Relaxed structures from a DFT study of an interstitial O2 molecule in amorphous In-Ga-Zn oxide (In:Ga:Zn = 2:1:3)

They can include metastable forms and reference structures, such as a clean host or a free molecule. Learned potentials proposed many of the starting structures, and made any amorphous part.

A periodic cell (Ga12In24O92Zn36, charge -2), relaxed in HSE06:
164
Lattice="12.5641 0 0 0 12.5641 0 0 0 12.5641" pbc="T T T"
Zn 12.117 5.102 0.032
Zn 5.194 6.727 0.033
In 9.788 1.623 0.117
O 8.643 10.157 0.123
O 2.784 2.122 0.332
O 10.296 5.748 0.333
O 0.798 6.874 0.29
Zn 4.193 9.751 0.419
O 3.787 5.016 0.46
O 3.933 11.888 0.622
O 6.543 5.531 0.714
In 0.265 8.93 0.684
O 0.743 0.316 0.836
O 5.788 2.209 0.766
Ga 0.904 2.169 0.939
Zn 2.542 6.407 0.92
O 3.861 7.884 0.924
Zn 1.966 11.481 1.047
O 8.623 3.183 1.087
O 11.55 2.166 1.286
Ga 11.615 12.452 1.455
In 5.279 4.058 1.572
O 7.153 8.272 1.738
O 11.692 10.508 1.657
O 9.771 0.233 1.823
Zn 8.873 11.116 1.812
O 6.956 11.697 1.785
Zn 6.614 1.036 2.01
Ga 10.426 6.205 2.107
O 11.278 7.869 2.308
O 11.966 5.241 2.473
Zn 6.557 9.889 2.505
O 4.598 9.963 2.638
Zn 4.174 11.915 2.567
O 1.443 8.759 2.66
O 1.169 2.702 2.807
O 8.89 5.614 2.773
Zn 11.746 3.334 2.916
Ga 8.378 3.576 2.918
O 2.332 6.067 2.862
In 7.082 6.613 2.931
In 3.631 7.973 3.04
O 2.247 11.761 3.026
Ga 10.951 9.54 3.084
O 6.687 4.3 3.175
In 0.5 6.913 3.174
O 5.041 6.491 3.261
O 7.815 1.68 3.361
O 4.113 3.519 3.367
O 9.221 10 3.392
O 11.883 0.31 3.477
Zn 9.918 1.194 3.53
Zn 2.239 4.21 3.52
O 5.286 0.541 3.569
O 9.975 3.152 3.794
In 1.237 0.851 4.056
Zn 5.186 4.902 4.334
In 1.562 10.148 4.317
Ga 4.552 2.012 4.386
O 6.791 10.545 4.481
In 7.375 0.026 4.567
O 11.951 9.989 4.575
Zn 4.833 10.253 4.676
O 7.144 7.785 4.79
O 3.311 9.029 4.864
Ga 8.356 9.225 4.921
O 9.442 0.077 5.071
O 2.942 1.549 5.131
O 9.858 7.984 5.079
Zn 11.299 11.912 5.136
O 0.105 7.005 5.153
O 12.07 3.704 5.254
O 1.955 4.763 5.458
O 8.318 5.017 5.482
O 5.778 2.5 5.64
O 1.241 11.777 5.593
O 0.172 2.514 5.734
Zn 10.028 3.742 5.716
Zn 11.609 8.475 5.887
Ga 0.168 5.387 6.015
Ga 9.295 6.495 5.978
O 5.372 5.415 6.146
O 4.485 11.216 6.336
Zn 2.11 2.888 6.407
O 7.232 0.097 6.642
In 7.076 3.851 6.585
Zn 3.425 5.485 6.573
O 10.789 5.535 6.602
O 8.349 10.014 6.631
In 6.343 7.194 6.689
Zn 2.854 0.059 6.776
O 1.442 9.035 6.895
Zn 9.316 0.684 6.99
O 8.998 2.749 7.028
O 11.392 12.541 7.023
Zn 5.93 1.303 7.22
In 6.476 10.779 7.169
In 3.437 9.629 7.336
O 8.34 7.254 7.351
O 5.481 8.903 7.447
O 11.343 9.412 7.546
In 0.238 10.995 7.512
O 1.633 1.409 7.6
Zn 12.251 1.696 7.693
O 3.121 3.987 7.772
O 0.58 5.983 7.781
O 3.293 7.054 7.802
Ga 1.493 7.56 7.968
O 4.318 0.823 8.086
O 2.19 11.277 8.175
O 6.367 2.936 8.329
In 9.344 9.332 8.319
O 12.133 3.637 8.692
O 6.229 6.007 8.694
In 11.112 5.532 8.751
Zn 1.456 4.237 8.898
O 9.168 0.844 8.967
In 4.145 2.641 9.046
O 9.103 4.912 9.175
O 6.365 11.331 9.236
In 9.053 2.842 9.32
O 10.313 7.588 9.32
In 8.118 6.771 9.417
Zn 1.63 0.87 9.493
In 4.151 6.137 9.52
O 3.894 9.974 9.502
Zn 4.484 12.03 9.494
O 7.683 8.791 9.559
O 12.29 1.141 9.675
Zn 6.455 4.357 9.691
O 1.174 8.288 9.661
Zn 11.814 8.966 9.662
O 12.531 10.805 9.701
O 9.663 10.85 9.806
Zn 8.095 12.085 9.852
O 2.278 2.671 10.025
In 5.749 9.23 10.003
Zn 11.104 12.282 10.032
O 2.265 5.515 10.297
In 1.949 10.399 10.271
O 4.637 4.222 10.362
Zn 12.082 2.849 10.584
O 11.842 5.837 10.697
O 2.79 12.361 10.655
O 4.979 1.302 10.838
O 5.007 7.426 10.829
Zn 0.959 6.794 10.874
O 7.476 3.389 10.998
O 10.203 2.895 11.093
Zn 10.418 7.135 11.384
O 8.353 6.84 11.525
In 2.78 3.863 11.63
O 7.717 0.509 11.675
Ga 6.518 1.926 11.656
O 11.378 8.842 11.705
Zn 10.255 10.48 11.732
Ga 3.622 0.748 12.036
O 5.907 9.85 12.019
O 10.823 12.362 12.067
O 0.652 3.582 12.199
In 8.374 4.857 12.433
O 1.912 9.955 12.384
Zn 7.031 11.364 12.392
Zn 7.7 8.471 12.474

A periodic cell (Ga12In24O90Zn36), relaxed in r2SCAN:
162
Lattice="12.5641 0 0 0 12.5641 0 0 0 12.5641" pbc="T T T"
In 9.72 1.546 0.101
Zn 12.145 5.046 0.114
O 8.565 10.187 0.103
Zn 5.517 6.984 0.188
O 2.768 2.038 0.297
O 3.787 4.894 0.424
O 0.84 6.796 0.396
O 10.356 5.68 0.489
Zn 4.135 9.74 0.453
In 0.281 8.868 0.747
O 3.938 11.879 0.748
O 0.749 0.219 0.799
O 5.782 2.225 0.809
O 6.673 5.497 0.754
Ga 0.927 2.073 0.91
Zn 2.66 6.358 0.879
O 3.92 7.858 0.945
O 11.561 2.065 1.229
O 8.697 3.135 1.182
Zn 1.992 11.443 1.181
O 6.982 8.188 1.43
Ga 11.611 12.422 1.454
O 11.657 10.471 1.641
In 5.301 4.136 1.651
O 9.754 0.183 1.834
Zn 8.83 11.09 1.831
O 6.919 11.714 1.875
Zn 6.636 1.121 2.085
Ga 10.485 6.135 2.259
O 11.337 7.82 2.343
Zn 6.559 9.795 2.415
O 12.008 5.187 2.745
O 1.516 8.746 2.677
O 4.616 9.913 2.694
Zn 4.242 11.924 2.658
O 1.165 2.639 2.815
Zn 11.754 3.249 2.766
In 7.153 6.577 2.833
O 2.395 6.037 2.863
Ga 8.485 3.56 2.996
O 8.979 5.573 3.045
O 5.106 6.283 3.04
In 3.735 7.847 3.078
Ga 10.923 9.495 3.064
O 2.297 11.752 3.113
In 0.579 6.909 3.227
O 6.759 4.212 3.274
O 9.148 9.834 3.315
Zn 2.243 4.184 3.403
O 11.882 0.251 3.47
O 7.87 1.702 3.471
O 4.104 3.508 3.474
Zn 9.937 1.129 3.556
O 5.3 0.572 3.697
O 10.151 3.087 3.894
In 1.197 0.8 4.142
In 1.582 10.068 4.326
Zn 5.305 4.868 4.439
Ga 4.534 2.036 4.529
O 6.78 10.476 4.537
In 7.369 12.503 4.533
O 11.912 9.996 4.552
O 7.099 7.781 4.675
Zn 4.832 10.212 4.654
O 3.348 8.884 4.943
Ga 8.35 9.148 4.927
O 9.423 12.48 5.006
O 9.874 7.885 5.089
Zn 11.255 11.807 5.109
O 0.257 7.361 5.216
O 2.887 1.558 5.295
O 1.608 4.847 5.394
O 1.341 11.658 5.631
O 5.73 2.583 5.814
Zn 10.853 3.225 5.782
O 7.865 5.3 5.757
O 0.02 2.281 5.882
Zn 11.488 8.612 5.934
O 4.912 5.763 6.009
Ga 9.365 6.349 5.967
Ga 0.13 5.761 6.062
Zn 1.768 2.992 6.204
In 7.598 3.393 6.331
O 10.902 5.251 6.285
O 4.451 11.087 6.376
O 7.258 0.096 6.632
Zn 3.159 5.519 6.581
In 6.498 6.933 6.622
O 8.447 9.988 6.63
Zn 2.989 12.52 6.664
O 9.406 2.531 6.864
Zn 9.37 0.461 6.997
O 11.31 12.386 6.998
In 6.537 10.731 7.103
In 3.688 9.205 7.175
O 1.602 9.322 7.254
Zn 6.033 1.311 7.375
O 8.523 7.279 7.407
O 5.72 8.759 7.521
O 2.804 3.842 7.607
In 0.324 11.072 7.559
Zn 12.34 1.443 7.677
O 11.429 9.395 7.665
O 0.416 6.244 7.849
O 1.531 0.306 7.935
O 3.168 7.088 7.904
O 4.34 0.77 8.04
Ga 1.413 7.743 8.175
O 6.982 2.788 8.285
In 9.353 9.215 8.359
O 12.12 3.717 8.727
O 6.219 5.96 8.678
In 11.106 5.56 8.833
In 3.857 2.532 8.92
Zn 1.37 4.266 8.95
O 9.224 0.728 9.005
O 9.136 4.843 9.015
O 6.402 11.289 9.186
In 9.008 2.762 9.29
O 3.801 10.043 9.265
In 8.112 6.674 9.432
O 10.379 7.551 9.408
Zn 6.418 4.198 9.483
Zn 4.559 12.032 9.544
In 4.204 6.15 9.581
O 12.133 1.218 9.659
O 0.198 10.878 9.71
Zn 11.808 9.08 9.761
O 9.725 10.756 9.837
Zn 1.406 0.69 9.854
O 1.162 8.285 9.921
O 7.739 8.715 9.864
In 5.725 9.249 9.944
Zn 8.105 11.997 9.901
O 2.109 2.564 10.001
Zn 10.963 12.326 9.982
O 4.573 4.079 10.092
O 2.283 5.465 10.279
In 2.052 10.239 10.457
Zn 11.971 2.94 10.599
O 2.829 12.24 10.704
O 4.969 1.222 10.838
O 11.857 5.761 10.807
O 5.057 7.459 10.892
O 7.381 3.399 10.99
Zn 0.978 6.694 10.988
O 10.082 2.976 11.149
O 8.484 6.681 11.514
Zn 10.482 7.086 11.467
In 2.776 3.769 11.605
O 7.72 0.517 11.708
Ga 6.479 1.928 11.677
O 11.38 8.841 11.761
Zn 10.261 10.481 11.813
O 5.657 10.106 11.877
O 10.814 12.351 12.036
Ga 3.67 0.655 12.091
O 0.648 3.534 12.218
Zn 7.887 8.45 12.202
In 8.467 4.712 12.387
Zn 6.926 11.4 12.439
O 1.986 9.89 12.529
